Relaxed surfaces of HfNb2C2 (R-3m)

Miller indices refer to the conventional cell with roughly a = 3.2 Å, c = 22.4 Å. A slab's termination, or an adsorbate's site, needn't be the most stable one. Unless it was free, the lattice is the bulk crystal's, which may come from another functional.

A (0001) slab with O added as an adsorbate (C16Hf8Nb16O), relaxed in r2SCAN with the first 20 atoms held:
41
Lattice="6.3849 0 0 -3.1925 5.5295 0 0 0 27.7756" pbc="T T F"
Nb 0 0 6.315
Nb 3.192 0 6.315
Nb -1.596 2.765 6.315
Nb 1.596 2.765 6.315
C 1.596 0.922 7.409
C 4.789 0.922 7.409
C 0 3.686 7.409
C 3.192 3.686 7.409
Hf 0 1.843 8.834
Hf 3.192 1.843 8.834
Hf -1.596 4.608 8.834
Hf 1.596 4.608 8.834
C 0 0 10.232
C 3.192 0 10.232
C -1.596 2.765 10.232
C 1.596 2.765 10.232
Nb 1.596 0.922 11.391
Nb 4.789 0.922 11.391
Nb 0 3.686 11.391
Nb 3.192 3.686 11.391
Nb 0 1.843 13.862
Nb 3.192 1.851 13.875
Nb -1.603 4.604 13.875
Nb 1.603 4.604 13.875
C 0 0.001 15.044
C 3.192 0 15.028
C -1.595 2.764 15.044
C 1.595 2.764 15.044
Hf 1.599 0.92 16.438
Hf 4.786 0.92 16.438
Hf 0 3.69 16.438
Hf 3.192 3.686 16.485
C 0 1.843 17.703
C 3.192 1.837 17.889
C -1.59 4.611 17.889
C 1.59 4.611 17.889
Nb 3.192 0 18.938
Nb 0 0.089 19.023
Nb -1.52 2.72 19.023
Nb 1.52 2.72 19.023
O 0 1.843 20.183

A (0001) slab with O added as an adsorbate (C16Hf8Nb16O), relaxed in r2SCAN with the first 20 atoms held:
41
Lattice="6.3849 0 0 -3.1925 5.5295 0 0 0 27.7756" pbc="T T F"
Nb 0 0 6.315
Nb 3.192 0 6.315
Nb -1.596 2.765 6.315
Nb 1.596 2.765 6.315
C 1.596 0.922 7.409
C 4.789 0.922 7.409
C 0 3.686 7.409
C 3.192 3.686 7.409
Hf 0 1.843 8.834
Hf 3.192 1.843 8.834
Hf -1.596 4.608 8.834
Hf 1.596 4.608 8.834
C 0 0 10.232
C 3.192 0 10.232
C -1.596 2.765 10.232
C 1.596 2.765 10.232
Nb 1.596 0.922 11.391
Nb 4.789 0.922 11.391
Nb 0 3.686 11.391
Nb 3.192 3.686 11.391
Nb 0.003 1.842 13.872
Nb 3.19 1.842 13.872
Nb -1.596 4.611 13.872
Nb 1.596 4.608 13.874
C 0.001 0 15.045
C 3.192 0 15.045
C -1.596 2.765 15.026
C 1.596 2.764 15.045
Hf 4.789 0.91 16.447
Hf 0.01 3.692 16.447
Hf 3.182 3.692 16.447
Hf 1.596 0.922 16.45
C -0.002 1.844 17.837
C 3.195 1.844 17.837
C -1.596 4.605 17.837
C 1.596 4.608 17.839
Nb -1.596 2.765 18.914
Nb 0.037 0.022 19.03
Nb 3.155 0.022 19.03
Nb 1.596 2.722 19.03
O 1.596 0.922 20.121
